Relaxed structures from a DFT study of one Sr atom on free-standing monolayer h-BN with a six-atom hole (one ring) whose 6 rim atoms each carry one H

They can include metastable forms and reference structures, such as a clean host or a free molecule. Learned potentials proposed many of the starting structures, and made any amorphous part.

A slab (B33H6N33Sr), relaxed in r2SCAN+rVV10:
73
Lattice="14.9964 0 0 -7.4982 12.9873 0 0 0 14" pbc="T T F"
H -5.818 12.017 5.473
N 3.74 0.736 5.637
H 1.476 0.875 5.562
H 7.478 11.272 5.603
B -3.743 12.278 5.649
N 6.236 0.733 5.744
B 2.511 1.473 5.655
B 4.994 1.458 5.704
N 2.489 2.896 5.721
N 4.986 2.897 5.733
B 3.738 3.622 5.74
N 7.482 7.221 5.747
B 8.732 7.934 5.718
N -3.761 9.381 5.719
N 8.731 9.381 5.656
B -5.006 10.09 5.658
B -2.511 10.108 5.742
B 7.478 10.077 5.686
N -4.963 11.524 5.684
N -2.507 11.554 5.714
N 8.729 0.733 5.827
B 7.484 1.455 5.79
N 7.482 2.897 5.789
N 9.978 2.898 5.845
N -0.016 2.959 5.836
B -1.267 3.626 5.848
B 1.233 3.627 5.779
B 6.235 3.619 5.766
B 8.73 3.618 5.811
N -1.27 5.068 5.822
N 1.236 5.069 5.782
N 3.735 5.062 5.764
N 6.233 5.06 5.771
N 8.73 5.06 5.791
N 11.228 5.062 5.822
B -2.517 5.783 5.813
B -0.017 5.785 5.803
B 2.484 5.785 5.776
B 4.983 5.781 5.771
B 7.482 5.779 5.772
B 9.98 5.779 5.791
N -2.516 7.225 5.788
N -0.017 7.227 5.799
N 2.482 7.225 5.786
N 4.982 7.222 5.776
N 9.982 7.221 5.75
B -3.763 7.938 5.755
B -1.265 7.946 5.79
B 1.232 7.947 5.797
B 3.73 7.944 5.787
B 6.23 7.939 5.76
N -1.266 9.389 5.778
N 1.231 9.389 5.805
N 3.727 9.382 5.803
N 6.235 9.384 5.754
B -0.016 10.11 5.793
B 2.48 10.11 5.819
B 4.974 10.106 5.814
N -0.016 11.554 5.79
N 2.474 11.553 5.839
B -1.258 12.277 5.751
B 1.231 12.276 5.821
N 11.226 0.738 5.885
H 13.486 0.872 5.886
B 9.974 1.456 5.856
B 12.451 1.47 5.886
H -0.018 1.955 5.873
N 12.473 2.896 5.871
B 11.225 3.621 5.85
N 4.927 11.521 5.882
H 5.795 12.025 5.928
B 3.724 12.272 5.874
Sr -5.826 12.034 8.527

A slab (B33H6N33Sr), relaxed in r2SCAN+rVV10:
73
Lattice="14.9964 0 0 -7.4982 12.9873 0 0 0 14" pbc="T T F"
H -0.001 1.933 5.48
H 1.494 0.833 5.596
H 13.501 0.834 5.595
N 2.506 2.864 5.648
N 12.488 2.864 5.645
N 3.752 0.7 5.729
N 11.242 0.7 5.726
B 2.53 1.43 5.673
B 5.005 1.419 5.739
B 9.989 1.419 5.737
B 12.465 1.431 5.671
N -0.001 2.919 5.691
N 5 2.862 5.73
N 9.994 2.862 5.728
B -1.264 3.599 5.654
B 1.262 3.599 5.655
B 3.758 3.588 5.703
B 11.236 3.588 5.701
N -1.255 5.032 5.709
N 1.253 5.032 5.71
N 3.751 5.027 5.733
N 11.243 5.027 5.732
B -2.506 5.752 5.738
B -0.001 5.752 5.731
B 2.504 5.752 5.739
N 6.25 0.696 5.756
N 8.744 0.696 5.754
B 7.497 1.417 5.756
N 7.497 2.861 5.756
B 6.25 3.583 5.754
B 8.744 3.583 5.753
N 6.248 5.024 5.769
N 8.746 5.024 5.769
B 5.001 5.746 5.769
B 7.497 5.743 5.786
B 9.993 5.747 5.769
N -2.501 7.189 5.767
N -0.001 7.19 5.76
N 2.498 7.189 5.767
N 4.998 7.186 5.796
N 7.497 7.185 5.812
N 9.996 7.186 5.797
B -3.75 7.909 5.791
B -1.251 7.911 5.771
B 1.249 7.911 5.77
B 3.747 7.908 5.79
B 6.247 7.903 5.819
B 8.747 7.903 5.819
N -3.745 9.346 5.802
N 3.743 9.346 5.799
N 6.251 9.346 5.835
N 8.743 9.346 5.837
N -1.249 9.351 5.78
N 1.247 9.351 5.779
B 7.497 10.041 5.837
B -4.993 10.069 5.827
B -2.498 10.073 5.788
B -0.001 10.074 5.776
B 2.496 10.073 5.786
B 4.991 10.069 5.824
H 7.497 11.236 5.823
N -4.944 11.486 5.83
N -2.492 11.516 5.774
N -0.001 11.517 5.767
N 2.489 11.516 5.771
N 4.942 11.486 5.824
B -3.742 12.234 5.778
B -1.248 12.238 5.765
B 1.245 12.238 5.763
B 3.74 12.234 5.774
H -5.816 11.985 5.869
H 5.813 11.985 5.862
Sr -0.005 1.884 8.52
